Relaxed crystal structures

Cs2TlInO4 (I-4), relaxed in r2SCAN:
{"group": "I-4", "cell": {"a": 6.455, "c": 8.241}, "sites": [["In", "2a", 0, 0, 0], ["Tl", "2c", 0, 0.5, 0.25], ["Cs", "2b", 0, 0, 0.5], ["Cs", "2d", 0, 0.5, 0.75], ["O", "8g", 0.1377, 0.241, 0.1243]]}

Rb2TlInO4 (I-4), relaxed in r2SCAN:
{"group": "I-4", "cell": {"a": 6.294, "c": 7.931}, "sites": [["In", "2a", 0, 0, 0], ["Tl", "2c", 0, 0.5, 0.25], ["Rb", "2b", 0, 0, 0.5], ["Rb", "2d", 0, 0.5, 0.75], ["O", "8g", 0.158, 0.2404, 0.1245]]}

In(NH3)F3 (R3c), relaxed in r2SCAN:
{"group": "R3c", "cell": {"a": 6.483, "c": 11.924}, "sites": [["In", "6a", 0, 0, 0], ["N", "6a", 0, 0, 0.3184], ["F", "18b", 0.4309, -0.0488, 0.2814], ["H", "18b", 0.1119, -0.0531, 0.2869]]}

Na7In2IO10 (C2/m), relaxed in r2SCAN:
{"group": "C2/m", "cell": {"a": 5.648, "b": 16.241, "c": 5.666, "beta": 107.74}, "sites": [["I", "2a", 0, 0, 0], ["In", "4g", 0, 0.2069, 0], ["Na", "4g", 0, 0.399, 0], ["Na", "2d", 0, 0.5, 0.5], ["Na", "4h", 0, 0.1062, 0.5], ["Na", "4h", 0, 0.2983, 0.5], ["O", "4i", 0.795, 0, 0.2047], ["O", "8j", 0.202, 0.0839, 0.2032], ["O", "8j", 0.2579, 0.2943, 0.2258]]}

In4C3PH11F12 (Cm), relaxed in r2SCAN:
{"group": "Cm", "cell": {"a": 13.823, "b": 7.915, "c": 7.939, "beta": 124.93}, "sites": [["In", "2a", 0, 0, 0], ["In", "2a", 0.0001, 0, 0.5073], ["In", "4b", 0.2453, 0.2535, 0.4979], ["C", "2a", 0.3386, 0, 0.1809], ["C", "2a", 0.4024, 0, 0.0767], ["C", "2a", 0.5456, 0, 0.8206], ["P", "2a", 0.7051, 0, 0.0162], ["H", "2a", 0.3403, 0, 0.9099], ["H", "2a", 0.4008, 0, 0.3474], ["H", "2a", 0.5232, 0, 0.6652], ["H", "4b", 0.0075, 0.3895, 0.8429], ["H", "4b", 0.2365, 0.3688, 0.9351], ["H", "4b", 0.2827, 0.1112, 0.138], ["H", "4b", 0.4586, 0.1108, 0.1191], ["F", "2a", 0.063, 0, 0.8176], ["F", "2a", 0.2923, 0, 0.5444], ["F", "2a", 0.6846, 0, 0.4485], ["F", "2a", 0.9536, 0, 0.2071], ["F", "4b", 0.121, 0.1878, 0.1895], ["F", "4b", 0.1232, 0.1858, 0.5626], ["F", "4b", 0.3714, 0.3225, 0.8063], ["F", "4b", 0.3829, 0.3137, 0.4711]]}

In4C3PH11F12 (Cm), relaxed in r2SCAN:
{"group": "Cm", "cell": {"a": 13.357, "b": 8.099, "c": 8.357, "beta": 127.25}, "sites": [["In", "2a", 0, 0, 0], ["In", "2a", 0.0455, 0, 0.5537], ["In", "4b", 0.266, 0.2566, 0.0538], ["C", "2a", 0.6013, 0, 0.3323], ["C", "4b", 0.3128, 0.1758, 0.5799], ["P", "2a", 0.2745, 0, 0.6646], ["H", "2a", 0.3665, 0, 0.874], ["H", "2a", 0.6068, 0, 0.4678], ["H", "2a", 0.6953, 0, 0.3716], ["H", "4b", 0.0518, 0.3901, 0.2443], ["H", "4b", 0.2594, 0.1666, 0.418], ["H", "4b", 0.2866, 0.2892, 0.6145], ["H", "4b", 0.413, 0.1765, 0.65], ["F", "2a", 0.0499, 0, 0.2858], ["F", "2a", 0.3097, 0, 0.0972], ["F", "2a", 0.7035, 0, 0.008], ["F", "2a", 0.9608, 0, 0.7187], ["F", "4b", 0.1251, 0.2152, 0.751], ["F", "4b", 0.132, 0.188, 0.0933], ["F", "4b", 0.3742, 0.3172, 0.9579], ["F", "4b", 0.4039, 0.3226, 0.3514]]}

In4C3H10SF12 (Cm), relaxed in r2SCAN:
{"group": "Cm", "cell": {"a": 13.329, "b": 8.057, "c": 8.222, "beta": 126.45}, "sites": [["In", "2a", 0, 0, 0], ["In", "2a", 0.0433, 0, 0.5473], ["In", "4b", 0.265, 0.2552, 0.0514], ["C", "2a", 0.5891, 0, 0.2994], ["C", "4b", 0.3095, 0.1687, 0.5814], ["H", "2a", 0.5295, 0, 0.1352], ["H", "2a", 0.6863, 0, 0.3546], ["H", "4b", 0.0701, 0.39, 0.3539], ["H", "4b", 0.2534, 0.1496, 0.4195], ["H", "4b", 0.2812, 0.2824, 0.6139], ["H", "4b", 0.4081, 0.1743, 0.6458], ["S", "2a", 0.2861, 0, 0.6979], ["F", "2a", 0.0492, 0, 0.2907], ["F", "2a", 0.3086, 0, 0.1051], ["F", "2a", 0.7029, 0, 0.0028], ["F", "2a", 0.9586, 0, 0.7137], ["F", "4b", 0.1262, 0.21, 0.745], ["F", "4b", 0.1293, 0.1898, 0.0902], ["F", "4b", 0.374, 0.3192, 0.9569], ["F", "4b", 0.4014, 0.3215, 0.3508]]}

In4C4PH12F13 (R3m), relaxed in r2SCAN:
{"group": "R3m", "cell": {"a": 8.069, "c": 19.703}, "sites": [["In", "3a", 0, 0, 0], ["In", "9b", 0.1663, 0.8337, 0.8342], ["C", "3a", 0, 0, 0.6179], ["C", "9b", 0.1138, 0.8862, 0.3523], ["P", "3a", 0, 0, 0.3978], ["H", "9b", 0.0738, 0.9262, 0.6002], ["H", "9b", 0.1008, 0.8992, 0.2978], ["H", "18c", 0.0218, 0.4028, 0.032], ["F", "3a", 0, 0, 0.6889], ["F", "9b", 0.1187, 0.8813, 0.9355], ["F", "9b", 0.1196, 0.8804, 0.1838], ["F", "9b", 0.2138, 0.7862, 0.4868], ["F", "9b", 0.2169, 0.7831, 0.7338]]}

In4C4PH12ClF12 (F-43m), relaxed in r2SCAN:
{"group": "F-43m", "cell": {"a": 11.457}, "sites": [["P", "4a", 0, 0, 0], ["Cl", "4c", 0.25, 0.25, 0.25], ["In", "16e", 0.624, 0.624, 0.624], ["C", "16e", 0.0893, 0.0893, 0.0893], ["F", "24f", 0.3233, 0, 0], ["F", "24g", 0.5764, 0.25, 0.25], ["H", "48h", 0.145, 0.145, 0.037]]}

In4C4PH12ClF12 (Cm), relaxed in r2SCAN:
{"group": "Cm", "cell": {"a": 14.27, "b": 7.928, "c": 7.955, "beta": 123.5}, "sites": [["In", "2a", 0, 0, 0], ["In", "2a", 0.0172, 0, 0.5235], ["In", "4b", 0.2572, 0.2689, 0.4916], ["C", "2a", 0.4544, 0, 0.0095], ["C", "2a", 0.4699, 0, 0.3825], ["C", "4b", 0.2884, 0.1829, 0.0424], ["P", "2a", 0.3742, 0, 0.1172], ["H", "2a", 0.4008, 0, 0.8463], ["H", "2a", 0.4257, 0, 0.4579], ["H", "4b", 0.0076, 0.3891, 0.0607], ["H", "4b", 0.0229, 0.389, 0.4273], ["H", "4b", 0.2336, 0.1742, 0.0969], ["H", "4b", 0.237, 0.1936, 0.8793], ["H", "4b", 0.3409, 0.2941, 0.1055], ["Cl", "2a", 0.7241, 0, 0.2297], ["F", "2a", 0.0711, 0, 0.8289], ["F", "2a", 0.2986, 0, 0.5248], ["F", "2a", 0.7101, 0, 0.5638], ["F", "2a", 0.9538, 0, 0.2128], ["F", "4b", 0.1205, 0.1742, 0.2012], ["F", "4b", 0.1401, 0.1746, 0.5632], ["F", "4b", 0.3846, 0.3169, 0.8097], ["F", "4b", 0.415, 0.3028, 0.5104]]}

In4(C4H10S)F12·H2O (P1), relaxed in r2SCAN:
{"group": "P1", "cell": {"a": 7.869, "b": 7.928, "c": 8.262, "alpha": 60.78, "beta": 57.88, "gamma": 66.38}, "sites": [["In", "1a", 0.625, 0.625, 0.625], ["In", "1a", 0.1007, 0.6626, 0.632], ["In", "1a", 0.6058, 0.0965, 0.6887], ["In", "1a", 0.6173, 0.5834, 0.1663], ["F", "1a", 0.6947, 0.3063, 0.3878], ["F", "1a", 0.3215, 0.7431, 0.3225], ["F", "1a", 0.288, 0.398, 0.612], ["F", "1a", 0.3144, 0.6822, 0.6965], ["F", "1a", 0.6419, 0.3207, 0.7339], ["F", "1a", 0.6891, 0.6661, 0.332], ["F", "1a", 0.9339, 0.59, 0.5486], ["F", "1a", 0.5787, 0.925, 0.5742], ["F", "1a", 0.5898, 0.6002, 0.9038], ["F", "1a", 0.6467, 0.8801, 0.9601], ["F", "1a", 0.9261, 0.5498, 0.9483], ["F", "1a", 0.9212, 0.9423, 0.5721], ["C", "1a", 0.0622, 0.0253, -0.0438], ["S", "1a", 0.2353, 0.1272, -0.0331], ["C", "1a", 0.8448, 0.1075, 0.0812], ["C", "1a", 0.1088, 0.8031, 0.0537], ["C", "1a", 0.0938, 0.09, 0.7382], ["H", "1a", 0.2658, 0.9704, 0.1252], ["H", "1a", -0.0053, 0.02, 0.7456], ["H", "1a", 0.0173, 0.7405, 0.0418], ["H", "1a", 0.7417, 0.0399, 0.0907], ["H", "1a", 0.045, 0.2478, 0.6744], ["H", "1a", 0.0684, 0.7596, 0.2148], ["H", "1a", 0.2499, 0.0438, 0.6385], ["H", "1a", 0.8195, 0.0752, 0.2351], ["H", "1a", 0.2691, 0.7447, -0.0234], ["H", "1a", 0.8073, 0.2657, 0.0068], ["O", "1a", 0.4136, 0.3885, 0.2676], ["H", "1a", 0.3318, 0.3724, 0.4136], ["H", "1a", 0.3226, 0.4534, 0.2008]]}

CdIn4C4H10F12 (R3m), relaxed in r2SCAN:
{"group": "R3m", "cell": {"a": 8.039, "c": 19.768}, "sites": [["Cd", "3a", 0, 0, 0], ["In", "3a", 0, 0, 0.4102], ["In", "9b", 0.1663, 0.8337, 0.2443], ["C", "3a", 0, 0, 0.7885], ["C", "9b", 0.103, 0.897, 0.7636], ["H", "3a", 0, 0, 0.8441], ["H", "9b", 0.1044, 0.8956, 0.7085], ["H", "18c", 0.0328, 0.284, 0.7805], ["F", "9b", 0.118, 0.882, 0.3446], ["F", "9b", 0.1213, 0.8787, 0.5933], ["F", "9b", 0.2137, 0.7863, 0.8943], ["F", "9b", 0.216, 0.784, 0.1438]]}

In4C4PH12ClF12 (F-43m), relaxed in HSEsol:
{"group": "F-43m", "cell": {"a": 11.368}, "sites": [["P", "4a", 0, 0, 0], ["Cl", "4c", 0.25, 0.25, 0.25], ["In", "16e", 0.6239, 0.6239, 0.6239], ["C", "16e", 0.0897, 0.0897, 0.0897], ["F", "24f", 0.3241, 0, 0], ["F", "24g", 0.5769, 0.25, 0.25], ["H", "48h", 0.146, 0.146, 0.0371]]}

In4C4PH12ClF12 (R3m), relaxed in r2SCAN:
{"group": "R3m", "cell": {"a": 8.037, "c": 20.015}, "sites": [["P", "3a", 0, 0, -0.0079], ["Cl", "3a", 0, 0, 0.3732], ["In", "3a", 0, 0, 0.624], ["In", "9b", 0.1588, 0.8412, 0.4575], ["C", "3a", 0, 0, 0.0804], ["C", "9b", 0.1211, 0.8789, 0.9646], ["F", "9b", 0.8549, 0.1451, 0.4687], ["F", "9b", 0.1211, 0.8789, 0.5623], ["F", "9b", 0.217, 0.783, 0.3582], ["F", "9b", 0.7819, 0.2181, 0.1392], ["H", "9b", 0.9268, 0.0732, 0.0989], ["H", "9b", 0.1256, 0.8744, 0.9105], ["H", "18c", 0.047, 0.3137, 0.9839]]}
